Relaxed surfaces of NLaZn3Cd12Te15 (R3m)

Miller indices refer to the conventional cell with roughly a = 18.0 Å, c = 11.0 Å. A slab's termination, or an adsorbate's site, needn't be the most stable one. Unless it was free, the lattice is the bulk crystal's, which may come from another functional.

A (11-20) slab (24 Cd, 2 La, 2 N, 30 Te and 6 Zn atoms), relaxed in r2SCAN with the first 31 atoms held:
64
Lattice="11.0725 0 0 -3.7782 10.5464 0 0 0 31.7025" pbc="T T F"
Te 4.663 6.606 12.276
Te 0.678 9.145 12.42
Cd 3.502 9.193 12.44
Cd 3.741 1.346 12.529
Te 0.923 1.358 12.473
Te 8.224 3.938 12.519
Cd -0.03 4.012 12.469
Te -2.748 7.918 14.521
Te 8.266 0.181 14.645
Cd 3.694 5.295 14.582
Zn 7.318 2.701 14.719
Te 0.841 5.454 14.732
Zn -0.107 7.974 14.658
Cd 0.047 0.022 14.795
Te 4.677 2.645 14.855
Cd 7.388 6.619 16.847
Cd -0.146 3.92 16.937
Te 4.57 6.632 16.904
Te 0.799 9.211 16.858
Cd 3.617 9.285 16.907
Te 8.103 3.872 16.956
Te 1.016 1.333 17.101
Cd 3.93 1.363 17.379
Te 8.399 0.034 19.202
Zn 0.008 0.082 19.202
N 4.663 2.437 19.202
Cd 6.902 2.427 19.202
La 3.929 4.487 19.202
Te 0.823 5.289 19.202
Cd -0.124 7.944 19.202
Te 8.13 8.065 19.202
Te 0.828 1.108 7.547
Te 8.24 4.024 7.708
Te 0.477 8.994 7.74
Te 4.67 6.484 7.903
Cd 3.438 0.989 8.467
Cd -0.231 3.467 8.482
Cd 3.1 8.684 8.507
Cd 7.358 6.388 8.834
Te 8.153 0.037 10.106
Cd 7.354 2.771 10.054
Zn 3.696 5.405 10.086
Cd -0.563 7.743 10.103
La 7.487 9.791 10.112
Te 4.517 2.831 10.227
Te 0.987 5.325 10.168
N 8.271 7.763 10.266
Cd 7.579 6.662 12.089
Cd 3.939 1.427 21.077
Te 1.014 1.384 21.278
Te 8.095 3.944 21.379
Cd -0.141 3.981 21.541
Te 4.565 6.659 21.521
Te 0.862 9.24 21.494
Cd 7.393 6.704 21.646
Cd 3.697 9.357 21.615
Zn 7.077 2.326 23.116
Zn -0.317 7.613 23.145
Cd 7.12 10.281 23.18
Cd 3.296 4.899 23.267
Te 4.551 2.453 23.684
Te 0.633 5.321 23.922
Te 8.251 0.167 23.961
Te -2.738 7.913 23.998

A (11-20) slab (24 Cd, 2 La, 2 N, 30 Te and 6 Zn atoms), relaxed in r2SCAN with the first 32 atoms held:
64
Lattice="11.0725 0 0 -3.7782 10.5464 0 0 0 31.872" pbc="T T F"
Cd 0.047 0.022 12.227
Te 4.677 2.645 12.167
Zn 7.318 2.701 12.303
Te 0.841 5.454 12.29
Te 8.266 0.181 12.377
Cd 3.694 5.295 12.44
Zn -0.107 7.974 12.364
Te -2.748 7.918 12.501
Cd 3.741 1.346 14.493
Te 0.923 1.358 14.549
Te 8.224 3.938 14.503
Cd -0.03 4.012 14.553
Te 0.678 9.145 14.602
Cd 3.502 9.193 14.582
Te 4.663 6.606 14.746
Cd 7.578 6.636 15.025
Te 8.248 0.016 16.847
Cd 7.301 2.671 16.847
Te 4.483 2.792 16.847
Te 0.974 5.307 16.847
Zn 3.655 5.355 16.847
N -2.762 7.71 16.847
Cd -0.523 7.7 16.847
La -3.496 9.76 16.847
Cd 7.578 6.636 18.67
Te 4.663 6.606 18.948
Te 0.923 1.358 19.146
Cd -0.03 4.012 19.142
Te 0.678 9.145 19.093
Cd 3.502 9.193 19.113
Cd 3.741 1.346 19.202
Te 8.224 3.938 19.191
Te 0.815 5.131 7.47
Te 4.451 10.45 7.592
La 4.053 4.559 7.715
Te 7.986 7.911 7.668
N 4.758 2.741 8.255
Cd -0.386 7.481 8.302
Zn 6.923 10.19 8.358
Cd 6.818 2.136 8.456
Cd 3.764 1.408 9.677
Te 0.911 1.328 9.861
Cd -0.008 4.045 9.925
Te 8.23 3.943 10.137
Te 4.524 6.646 10.113
Cd 3.609 9.32 10.056
Cd 7.34 6.658 10.156
Te 0.758 9.234 10.153
Te -2.756 7.997 21.124
Te 8.244 0.185 21.32
Te 0.904 5.507 21.347
Te 4.728 2.745 21.423
Cd 3.761 5.444 21.42
Zn -0.1 8.02 21.39
Zn 7.39 2.725 21.475
Cd 0.025 0.104 21.554
Cd 7.113 6.264 22.92
Cd 3.418 0.971 23.109
Cd -0.252 3.666 23.065
Cd 3.296 8.918 23.064
Te 8.138 3.822 23.729
Te 0.61 9.005 23.715
Te 4.536 6.588 23.876
Te 0.815 1.283 23.976

A (10-11) slab (24 Cd, 2 La, 2 N, 30 Te and 6 Zn atoms), relaxed in r2SCAN with the first 32 atoms held:
64
Lattice="11.0725 0 0 -3.6471 10.4546 0 0 0 31.6747" pbc="T T F"
N 4.663 6.566 12.259
Cd 6.902 6.571 12.251
Cd 3.93 8.681 12.251
Cd 3.694 1.134 12.397
Cd -0.146 3.861 12.397
Te 8.103 3.903 12.366
Te 1.016 8.937 12.366
Te 0.841 1.184 12.609
La 3.929 5.532 14.029
Te 8.103 7.781 14.631
Te 4.677 10.214 14.631
Cd 7.388 2.423 14.682
Te 4.57 2.465 14.722
Te 0.823 5.127 14.722
Cd -0.146 7.774 14.682
Zn 7.318 10.304 14.748
Te 0.799 1.125 16.927
Cd 3.617 1.13 17.015
Cd -0.124 3.788 17.015
Te 4.57 6.434 17.04
Te 8.13 3.727 17.119
Cd 7.388 6.49 17.058
Te 0.841 8.904 17.119
Cd 3.694 9.113 17.058
Zn 7.302 2.434 19.332
Te 4.621 2.458 19.291
Cd 3.617 5.093 19.33
Te 0.799 5.172 19.291
Zn -0.107 7.696 19.332
Te 8.324 7.843 19.353
Te 4.663 10.443 19.353
Cd 0.152 0.214 19.519
Te 0.849 1.195 7.634
Te 4.537 6.387 7.71
Te 8.158 3.591 7.868
Te 0.703 8.886 7.868
Cd 7.187 6.108 8.428
Cd 3.399 8.798 8.428
Cd 3.442 0.961 8.524
Cd -0.226 3.567 8.524
Cd 0.043 0.06 10.08
Te 8.266 0.069 10.213
Zn 7.332 2.594 10.173
Te -2.657 7.828 10.213
Zn 0.034 7.777 10.173
Te 4.675 2.731 10.269
Te 1.039 5.313 10.269
Cd 3.98 5.604 10.351
Cd 3.155 1.159 21.304
Cd 0.055 3.36 21.304
N 0.876 1.233 21.36
Te 8.211 3.732 21.462
Te 0.819 8.982 21.462
Te 4.498 6.332 21.738
Cd 7.385 6.495 21.708
Cd 3.7 9.112 21.708
Zn 3.235 4.555 23.145
Cd 6.795 1.995 23.176
Cd -0.355 7.073 23.176
La 0.48 0.676 23.367
Te 4.079 2.218 23.854
Te 0.751 4.582 23.854
Te 8.231 7.91 23.993
Te 4.757 10.378 23.993
